Relaxed crystal structures

MgNi (Fd-3m), relaxed in r2SCAN:
{"group": "Fd-3m", "origin": 2, "cell": {"a": 11.233}, "sites": [["Mg", "48f", 0.3285, 0.125, 0.125], ["Ni", "16d", 0.5, 0.5, 0.5], ["Ni", "32e", 0.2961, 0.2961, 0.2961]]}

NiS (Fm-3m), relaxed in r2SCAN:
{"group": "Fm-3m", "cell": {"a": 10.227}, "sites": [["Ni", "32f", 0.1282, 0.1282, 0.1282], ["S", "8c", 0.25, 0.25, 0.25], ["S", "24e", 0.2417, 0, 0]]}

NiS (Pm-3m), relaxed in r2SCAN:
{"group": "Pm-3m", "cell": {"a": 9.556}, "sites": [["Ni", "24m", 0.3552, 0.3552, 0.1494], ["Ni", "6e", 0.2437, 0, 0], ["S", "12j", 0.5, 0.1751, 0.1751], ["S", "12i", 0, 0.2306, 0.2306], ["S", "6f", 0.2577, 0.5, 0.5]]}

NiS (P213), relaxed in r2SCAN:
{"group": "P2_13", "cell": {"a": 9.917}, "sites": [["Ni", "4a", 0.5013, 0.5013, 0.5013], ["Ni", "4a", 0.8712, 0.8712, 0.8712], ["Ni", "12b", 0.1272, 0.127, 0.8802], ["Ni", "12b", 0.8719, 0.8728, 0.1313], ["S", "4a", 0.2434, 0.2434, 0.2434], ["S", "4a", 0.747, 0.747, 0.747], ["S", "12b", 0.2599, -0.0005, -0.0002], ["S", "12b", 0.7444, 0.0013, 0.0008]]}

NiS (Fm-3m), relaxed in r2SCAN:
{"group": "Fm-3m", "cell": {"a": 4.825}, "sites": [["Ni", "4a", 0, 0, 0], ["S", "4b", 0.5, 0.5, 0.5]]}

NiS (P213), relaxed in PBEsol:
{"group": "P2_13", "cell": {"a": 9.75}, "sites": [["Ni", "4a", 0.5011, 0.5011, 0.5011], ["Ni", "4a", 0.8744, 0.8744, 0.8744], ["Ni", "12b", 0.1251, 0.1273, 0.8763], ["Ni", "12b", 0.872, 0.8711, 0.1342], ["S", "4a", 0.2336, 0.2336, 0.2336], ["S", "4a", 0.7496, 0.7496, 0.7496], ["S", "12b", 0.2601, 0.0061, 0.0047], ["S", "12b", 0.74, 0.001, 0.002]]}

NbNi (Fd-3m), relaxed in r2SCAN:
{"group": "Fd-3m", "origin": 2, "cell": {"a": 11.099}, "sites": [["Nb", "48f", 0.3278, 0.125, 0.125], ["Ni", "16d", 0.5, 0.5, 0.5], ["Ni", "32e", 0.2922, 0.2922, 0.2922]]}

TiNi (Fd-3m), no spin, relaxed in r2SCAN:
{"group": "Fd-3m", "origin": 2, "cell": {"a": 10.898}, "sites": [["Ti", "48f", 0.3224, 0.125, 0.125], ["Ni", "16d", 0.5, 0.5, 0.5], ["Ni", "32e", 0.2865, 0.2865, 0.2865]]}

NiP (Fm-3m), relaxed in r2SCAN:
{"group": "Fm-3m", "cell": {"a": 10.057}, "sites": [["Ni", "32f", 0.1255, 0.1255, 0.1255], ["P", "8c", 0.25, 0.25, 0.25], ["P", "24e", 0.253, 0, 0]]}
